Relaxed structures: Pm-3m CsBr(110) on R-3m RbLuSe2(0001)

6 cells of CsBr(110) on 10 of RbLuSe2(0001), with [1-11] along [1-100]; the film is strained by −1.8% and −3.7% in the plane and +1.6% along its normal. The learned potential PET-MAD placed the film on the substrate, for up to three pairs of terminations. DFT then relaxed up to 6 Å on each side of the interface, with the rest of the substrate held and the rest of the film rigid, and the same atoms of each slab alone.

The interface (36 Br, 36 Cs, 30 Lu, 30 Rb and 60 Se atoms), relaxed in r2SCAN+rVV10:
192
Lattice="-6.1664 -3.5602 0 10.2774 -17.801 0 0 0 56" pbc="T T F"
Rb 6.142 -17.816 7.329
Rb 4.087 -14.255 7.329
Rb 2.031 -10.695 7.329
Rb -0.025 -7.135 7.329
Rb -2.08 -3.575 7.329
Se 4.092 -18.994 9.461
Se 8.234 -18.978 9.458
Se 2.036 -15.434 9.461
Se 6.178 -15.418 9.458
Se -0.019 -11.874 9.461
Se 4.123 -11.857 9.458
Se -2.075 -8.314 9.461
Se 2.067 -8.297 9.458
Se -4.13 -4.754 9.461
Se 0.012 -4.737 9.458
Lu 6.144 -20.184 11
Lu 4.088 -16.623 11
Lu 8.234 -16.606 10.993
Lu 2.033 -13.063 11
Lu 6.179 -13.046 10.993
Lu -0.023 -9.503 11
Lu 4.123 -9.486 10.993
Lu -2.078 -5.943 11
Lu 2.068 -5.925 10.993
Lu 0.012 -2.365 10.993
Se 6.169 -17.796 12.542
Se 4.114 -14.236 12.542
Se 8.216 -14.242 12.546
Se 2.058 -10.676 12.542
Se 6.16 -10.682 12.546
Se 0.003 -7.115 12.542
Se 4.105 -7.122 12.546
Se -2.052 -3.555 12.542
Se 2.049 -3.562 12.546
Se -0.006 -0.001 12.546
Rb 4.111 -18.988 14.903
Rb 2.056 -15.428 14.903
Rb 6.166 -15.428 14.903
Rb 0 -11.867 14.903
Rb 4.111 -11.867 14.903
Rb -2.056 -8.307 14.903
Rb 2.056 -8.307 14.903
Rb -4.111 -4.747 14.903
Rb 0 -4.747 14.903
Rb -2.056 -1.187 14.903
Se 4.111 -16.614 17.323
Se 8.222 -16.614 17.323
Se 2.055 -13.054 17.323
Se 6.166 -13.054 17.323
Se 0 -9.494 17.323
Se 4.111 -9.494 17.323
Se -2.055 -5.934 17.323
Se 2.055 -5.934 17.323
Se -4.111 -2.373 17.323
Se 0 -2.373 17.323
Lu 6.166 -17.801 18.847
Lu 4.111 -14.241 18.847
Lu 8.222 -14.241 18.847
Lu 2.055 -10.681 18.847
Lu 6.166 -10.681 18.847
Lu 0 -7.12 18.847
Lu 4.111 -7.12 18.847
Lu -2.056 -3.56 18.847
Lu 2.055 -3.56 18.847
Lu 0 0 18.847
Se 4.111 -18.988 20.372
Se 2.056 -15.428 20.372
Se 6.166 -15.428 20.372
Se 0 -11.867 20.372
Se 4.111 -11.867 20.372
Se -2.056 -8.307 20.372
Se 2.056 -8.307 20.372
Se -4.111 -4.747 20.372
Se 0 -4.747 20.372
Se -2.056 -1.187 20.372
Rb 4.111 -16.614 22.792
Rb 8.222 -16.614 22.792
Rb 2.055 -13.054 22.792
Rb 6.166 -13.054 22.792
Rb 0 -9.494 22.792
Rb 4.111 -9.494 22.792
Rb -2.055 -5.934 22.792
Rb 2.055 -5.934 22.792
Rb -4.111 -2.373 22.792
Rb 0 -2.373 22.792
Se 2.059 -17.805 25.15
Se 6.195 -17.8 25.184
Se 4.093 -14.242 25.155
Se -2.062 -10.664 25.218
Se 2.03 -10.659 25.214
Se 6.131 -10.665 25.169
Se 0.006 -7.093 25.246
Se -6.128 -3.562 25.218
Se -4.117 -7.088 25.254
Se -2.05 -3.55 25.266
Lu 4.12 -18.941 26.68
Lu 8.258 -18.947 26.744
Lu 2.012 -15.451 26.681
Lu 6.154 -15.385 26.677
Lu -0.026 -11.89 26.716
Lu 4.114 -11.882 26.706
Lu -2.052 -8.289 26.741
Lu 2.074 -8.305 26.745
Lu -4.118 -4.731 26.79
Lu 0.012 -4.712 26.791
Se 2.024 -13.103 28.136
Se 4.072 -16.595 28.192
Se 8.267 -16.544 28.172
Se 6.164 -13.056 28.195
Se 6.156 -20.076 28.287
Se -0.012 -9.499 28.286
Se 4.106 -9.514 28.299
Se -2.051 -5.943 28.288
Se 2.103 -5.913 28.259
Se 0.003 -2.314 28.362
Rb 6.237 -17.269 30.422
Rb 4.054 -14.178 30.39
Rb 1.956 -10.983 30.427
Rb 0.149 -7.025 30.467
Rb -2.213 -3.623 30.467
Cs 4.075 -20.952 30.905
Cs 4.063 -7.164 30.894
Br 6.528 -14.493 32.941
Br 1.637 -13.493 32.954
Br 1.419 -9.261 33.109
Br 1.551 -5.361 33.188
Br 6.565 -18.707 33.255
Br -3.822 -4.777 33.295
Cs 4.592 -11.476 33.445
Cs 3.566 -16.485 33.499
Cs -1.499 -7.318 33.737
Cs -0.771 -2.801 33.754
Cs 6.824 -16.362 36.217
Cs 1.265 -11.54 36.178
Br 4.05 -13.945 36.332
Cs 1.747 -7.434 36.323
Cs -3.952 -2.677 36.398
Br 3.661 -18.091 36.532
Br 4.421 -9.811 36.469
Br -1.098 -5.061 36.485
Cs 0.966 -15.726 36.588
Br -1.42 -9.192 36.564
Cs -4.191 -6.831 36.593
Br -0.785 -0.919 36.577
Cs 3.526 -20.184 39.521
Br 6.609 -18.404 39.521
Cs 3.868 -16.031 39.521
Br 6.951 -14.251 39.521
Br 1.127 -13.657 39.521
Cs 4.211 -11.877 39.521
Cs -1.613 -11.284 39.521
Br 1.47 -9.504 39.521
Cs -1.271 -7.13 39.521
Br 1.813 -5.35 39.521
Br -4.011 -4.757 39.521
Cs -0.928 -2.977 39.521
Br 3.697 -18.107 42.589
Cs 6.78 -16.327 42.589
Cs 0.956 -15.734 42.589
Br 4.039 -13.954 42.589
Cs 1.299 -11.58 42.589
Br 4.382 -9.8 42.589
Br -1.442 -9.207 42.589
Cs 1.641 -7.427 42.589
Cs -4.183 -6.833 42.589
Br -1.099 -5.053 42.589
Cs -3.84 -2.68 42.589
Br -0.757 -0.9 42.589
Cs 3.533 -20.179 45.668
Br 6.613 -18.401 45.683
Cs 3.876 -16.025 45.668
Br 6.956 -14.247 45.683
Br 1.132 -13.654 45.683
Cs 4.218 -11.872 45.668
Cs -1.605 -11.278 45.668
Br 1.475 -9.5 45.683
Cs -1.263 -7.125 45.668
Br 1.817 -5.346 45.683
Br -4.006 -4.753 45.683
Cs -0.92 -2.971 45.668
Cs 6.777 -16.324 48.732
Cs 0.953 -15.73 48.732
Cs 1.295 -11.577 48.732
Cs 1.638 -7.423 48.732
Cs -4.186 -6.83 48.732
Cs -3.843 -2.676 48.732
Br 3.691 -18.104 48.755
Br 4.034 -13.95 48.755
Br 4.376 -9.796 48.755
Br -1.448 -9.203 48.755
Br -1.105 -5.049 48.755
Br -0.763 -0.896 48.755

The strained slab of Pm-3m CsBr(110) alone (36 Br and 36 Cs atoms), relaxed in r2SCAN+rVV10:
72
Lattice="-6.1664 -3.5602 0 10.2774 -17.801 0 0 0 28.8" pbc="T T F"
Cs 3.508 -20.157 6.711
Br 6.588 -18.369 6.702
Cs 3.858 -15.996 6.713
Br 6.931 -14.216 6.695
Br 1.113 -13.62 6.702
Cs 4.199 -11.84 6.73
Cs -1.626 -11.246 6.708
Br 1.463 -9.463 6.699
Cs -1.281 -7.09 6.714
Br 1.797 -5.306 6.697
Br -4.017 -4.716 6.697
Cs -0.938 -2.935 6.728
Br 3.684 -18.077 9.766
Cs 6.77 -16.3 9.791
Cs 0.953 -15.704 9.782
Br 4.032 -13.919 9.78
Cs 1.292 -11.548 9.787
Br 4.376 -9.761 9.772
Br -1.451 -9.172 9.769
Cs 1.634 -7.397 9.786
Cs -4.186 -6.799 9.787
Br -1.107 -5.018 9.781
Cs -3.849 -2.65 9.787
Br -0.766 -0.866 9.771
Cs 3.523 -20.152 12.871
Br 6.606 -18.372 12.871
Cs 3.866 -15.998 12.871
Br 6.949 -14.218 12.871
Br 1.125 -13.625 12.871
Cs 4.208 -11.845 12.871
Cs -1.616 -11.252 12.871
Br 1.468 -9.472 12.871
Cs -1.273 -7.098 12.871
Br 1.81 -5.318 12.871
Br -4.014 -4.725 12.871
Cs -0.931 -2.944 12.871
Br 3.694 -18.075 15.939
Cs 6.778 -16.295 15.939
Cs 0.954 -15.702 15.939
Br 4.037 -13.922 15.939
Cs 1.296 -11.548 15.939
Br 4.379 -9.768 15.939
Br -1.444 -9.175 15.939
Cs 1.639 -7.395 15.939
Cs -4.185 -6.801 15.939
Br -1.102 -5.021 15.939
Cs -3.842 -2.648 15.939
Br -0.759 -0.868 15.939
Cs 3.531 -20.147 19.018
Br 6.611 -18.369 19.032
Cs 3.873 -15.993 19.018
Br 6.954 -14.215 19.032
Br 1.13 -13.621 19.032
Cs 4.216 -11.839 19.018
Cs -1.608 -11.246 19.018
Br 1.472 -9.468 19.032
Cs -1.265 -7.092 19.018
Br 1.815 -5.314 19.032
Br -4.009 -4.721 19.032
Cs -0.923 -2.939 19.018
Br 3.688 -18.071 22.105
Cs 6.774 -16.292 22.081
Cs 0.95 -15.698 22.081
Br 4.031 -13.918 22.105
Cs 1.293 -11.545 22.081
Br 4.374 -9.764 22.105
Br -1.45 -9.171 22.105
Cs 1.635 -7.391 22.081
Cs -4.188 -6.798 22.081
Br -1.108 -5.017 22.105
Cs -3.846 -2.644 22.081
Br -0.765 -0.864 22.105
